Relaxed surfaces of MoMg3O6 (R3)

Miller indices refer to the conventional cell with roughly a = 5.1 Å, c = 13.9 Å. A slab's termination, or an adsorbate's site, needn't be the most stable one. Unless it was free, the lattice is the bulk crystal's, which may come from another functional.

A (11-20) slab (15 Mg, 5 Mo and 30 O atoms), relaxed in r2SCAN+rVV10 with the first 16 atoms held:
50
Lattice="5.4525 0 0 0.657 7.4461 0 0 0 26.8136" pbc="T T F"
O 5.399 1.727 11.591
O 3.885 4.078 11.844
O 2.126 6.81 11.853
O 4.981 6.756 12.403
O 2.652 1.908 12.748
O 1.252 4.081 12.695
Mg 2.804 0.05 13.468
Mg 0.689 2.199 13.468
Mo 3.046 3.717 13.468
Mg 0.965 5.889 13.468
O 3.001 5.45 14.148
O 0.83 0.355 14.401
O 4.523 3.087 14.41
O 1.927 3.033 14.96
O 3.65 0.358 15.251
O 5.706 5.631 15.305
O 1.58 4.333 7.149
O 5.325 7.332 7.396
O 2.15 1.847 7.651
Mg 0.15 1.504 7.797
Mg 0.887 5.921 8.238
Mg 2.963 0.017 8.285
Mo 2.67 3.538 8.294
O 4.445 3.08 8.363
O 2.973 5.481 8.885
O 0.896 0.327 9.375
O 1.986 3.166 9.951
O 3.663 0.399 10.116
O 5.665 5.606 10.127
Mg 3.683 5.923 10.767
Mo 6.106 7.418 10.901
Mg 3.351 2.105 10.981
Mg 0.406 3.82 10.971
Mg 3.38 2.149 15.988
Mg 3.785 5.957 15.971
Mo 0.667 7.444 16.034
Mg 0.479 3.787 16.121
O 5.402 1.742 16.684
O 3.964 4.118 16.841
O 2.146 6.752 16.881
O 4.992 6.789 17.555
O 2.602 1.995 17.847
O 1.201 4.04 18.184
Mo 3.183 3.784 18.441
Mg 2.691 0.084 18.531
Mg 0.573 2.063 18.658
Mg 1.065 6.068 18.704
O 3.076 5.422 19.163
O 0.959 0.344 19.381
O 4.342 3.008 19.497

A (11-20) slab (21 Mg, 7 Mo and 42 O atoms), relaxed in r2SCAN+rVV10 with the first 24 atoms held:
70
Lattice="5.4525 0 0 0.657 7.4461 0 0 0 31.9271" pbc="T T F"
Mg 2.804 0.05 13.468
Mg 0.689 2.199 13.468
Mo 3.046 3.717 13.468
Mg 0.965 5.889 13.468
O 3.001 5.45 14.148
O 0.83 0.355 14.401
O 4.523 3.087 14.41
O 1.927 3.033 14.96
O 3.65 0.358 15.251
O 5.706 5.631 15.305
Mg 3.363 2.166 16.024
Mg 0.406 3.773 16.024
Mg 3.744 5.922 16.024
Mo 6.101 7.44 16.024
O 5.399 1.727 16.705
O 3.885 4.078 16.958
O 2.126 6.81 16.967
O 4.981 6.756 17.517
O 1.252 4.081 17.808
O 2.652 1.908 17.862
Mg 2.804 0.05 18.581
Mg 0.689 2.199 18.581
Mo 3.046 3.717 18.581
Mg 0.965 5.889 18.581
O 1.576 4.328 7.146
O 5.34 7.336 7.407
O 2.153 1.839 7.653
Mg 0.155 1.511 7.803
Mg 0.899 5.92 8.247
Mg 2.974 0.009 8.287
O 4.442 3.09 8.34
Mo 2.667 3.535 8.289
O 2.969 5.488 8.878
O 0.902 0.334 9.398
O 1.977 3.171 9.944
O 3.656 0.4 10.127
O 5.666 5.62 10.129
Mg 3.679 5.92 10.764
Mo 6.102 7.438 10.913
Mg 3.328 2.109 10.994
Mg 0.399 3.831 10.977
O 5.371 1.79 11.544
O 3.869 4.044 11.808
O 2.114 6.786 11.877
O 4.974 6.741 12.395
O 1.252 4.082 12.718
O 2.624 1.898 12.779
O 3.006 5.453 19.246
O 0.828 0.364 19.514
O 4.514 3.07 19.504
O 1.935 3.043 20.104
O 3.669 0.328 20.348
O 5.742 5.604 20.444
Mg 3.387 2.127 21.093
Mg 3.802 5.937 21.077
Mo 0.682 7.43 21.153
Mg 0.495 3.77 21.257
O 5.406 1.727 21.805
O 3.98 4.102 21.957
O 2.169 6.747 21.991
O 5.006 6.781 22.671
O 2.613 1.98 22.959
O 1.212 4.024 23.311
Mg 2.704 0.07 23.645
Mo 3.196 3.767 23.555
Mg 0.583 2.046 23.779
Mg 1.079 6.052 23.823
O 3.092 5.407 24.273
O 0.973 0.327 24.497
O 4.351 2.99 24.615
